Relaxed crystal structures

BaLaCoO4 (Cmmm), relaxed in r2SCAN:
{"group": "Cmmm", "cell": {"a": 12.925, "b": 5.495, "c": 5.436}, "sites": [["Co", "2a", 0, 0, 0], ["Co", "2c", 0.5, 0, 0.5], ["La", "4g", 0.3621, 0, 0], ["Ba", "4h", 0.1444, 0, 0.5], ["O", "4g", 0.1762, 0, 0], ["O", "4h", 0.3488, 0, 0.5], ["O", "8n", 0, 0.2636, 0.2395]]}

Ba2CoNbO6 (R-3m), relaxed in r2SCAN:
{"group": "R-3m", "cell": {"a": 5.73, "c": 27.985}, "sites": [["Co", "3a", 0, 0, 0], ["Co", "3b", 0, 0, 0.5], ["Nb", "6c", 0, 0, 0.408], ["Ba", "6c", 0, 0, 0.1316], ["Ba", "6c", 0, 0, 0.2853], ["O", "18h", 0.4842, 0.5158, 0.1236], ["O", "18h", 0.5031, 0.4969, 0.2945]]}

Ba2CoSbO6 (R-3m), relaxed in r2SCAN:
{"group": "R-3m", "cell": {"a": 5.769, "c": 28.701}, "sites": [["Co", "3a", 0, 0, 0], ["Co", "3b", 0, 0, 0.5], ["Sb", "6c", 0, 0, 0.4098], ["Ba", "6c", 0, 0, 0.1317], ["Ba", "6c", 0, 0, 0.2872], ["O", "18h", 0.4826, 0.5174, 0.1239], ["O", "18h", 0.5003, 0.4997, 0.2931]]}

BaCo3O6 (P63/m), relaxed in r2SCAN:
{"group": "P6_3/m", "cell": {"a": 4.871, "c": 12.374}, "sites": [["Co", "2b", 0, 0, 0], ["Co", "4f", "1/3", "2/3", 0.997], ["Ba", "2c", "1/3", "2/3", 0.25], ["O", "12i", 0.3305, -0.0027, 0.0781]]}

Ba2BiCoO6 (C2/m), relaxed in r2SCAN:
{"group": "C2/m", "cell": {"a": 10.102, "b": 5.907, "c": 10.368, "beta": 109.34}, "sites": [["Ba", "4i", 0.131, 0, 0.4039], ["Ba", "4i", 0.2977, 0, 0.8571], ["Bi", "4i", 0.3945, 0, 0.2241], ["Co", "2a", 0, 0, 0], ["Co", "2d", 0, 0.5, 0.5], ["O", "4i", 0.1706, 0, 0.1446], ["O", "4i", 0.3977, 0, 0.629], ["O", "8j", 0.0781, 0.2467, 0.9018], ["O", "8j", 0.1191, 0.276, 0.6181]]}

Ba2CoSbO6 (C2/m), relaxed in r2SCAN:
{"group": "C2/m", "cell": {"a": 9.916, "b": 5.838, "c": 10.183, "beta": 110.19}, "sites": [["Ba", "4i", 0.1294, 0, 0.3958], ["Ba", "4i", 0.2922, 0, 0.8607], ["Sb", "4i", 0.4042, 0, 0.2291], ["Co", "2a", 0, 0, 0], ["Co", "2d", 0, 0.5, 0.5], ["O", "4i", 0.1914, 0, 0.1274], ["O", "4i", 0.395, 0, 0.629], ["O", "8j", 0.058, 0.2552, 0.8839], ["O", "8j", 0.1206, 0.2785, 0.6283]]}
